Relaxed surfaces of SrHfN2 (P4/nmm)

Miller indices refer to the conventional cell with roughly a = 4.0 Å, c = 8.2 Å. A slab's termination, or an adsorbate's site, needn't be the most stable one. Unless it was free, the lattice is the bulk crystal's, which may come from another functional.

A (001) slab (2 Hf, 4 N and 2 Sr atoms), relaxed in RPBE:
8
Lattice="4.0795 0 0 0 4.0795 0 0 0 21.3798" pbc="T T F"
Sr 1.02 1.02 7.686
N 3.06 3.06 7.909
Hf 3.06 3.06 9.916
N 3.06 1.02 10.69
N 1.02 3.06 10.69
Hf 1.02 1.02 11.464
N 1.02 1.02 13.471
Sr 3.06 3.06 13.693

A (001) slab with C added as an adsorbate (1 C, 4 Hf, 8 N and 4 Sr atoms, net moment 2 μB), relaxed in RPBE with the first 10 atoms held:
17
Lattice="4.0795 4.0795 0 -4.0795 4.0795 0 0 0 21.3798" pbc="T T F"
Sr 1.02 1.02 6.436
Sr 1.02 5.099 6.436
N -1.02 3.06 6.659
N 3.06 3.06 6.659
Hf -1.02 3.06 8.666
Hf 3.06 3.06 8.666
N -1.02 1.02 9.44
N -3.06 3.06 9.44
N 1.02 3.06 9.44
N -1.02 5.099 9.44
Hf -3.052 5.1 10.192
Hf 1.016 5.1 10.261
N -3.008 5.1 12.263
N 0.866 5.099 12.271
Sr -0.774 3.17 12.858
Sr -0.776 7.03 12.853
C -2.92 5.101 13.565

A (001) slab (4 Hf, 8 N and 4 Sr atoms), relaxed in RPBE with the first 10 atoms held:
16
Lattice="4.0795 4.0795 0 -4.0795 4.0795 0 0 0 21.3798" pbc="T T F"
Sr 1.02 1.02 6.436
Sr 1.02 5.099 6.436
N -1.02 3.06 6.659
N 3.06 3.06 6.659
Hf -1.02 3.06 8.666
Hf 3.06 3.06 8.666
N -1.02 1.02 9.44
N -3.06 3.06 9.44
N 1.02 3.06 9.44
N -1.02 5.099 9.44
Hf -3.058 5.099 10.214
Hf 1.021 5.099 10.214
N 0.929 1.02 12.221
N 0.929 5.099 12.221
Sr -0.848 3.06 12.457
Sr -0.848 7.139 12.456
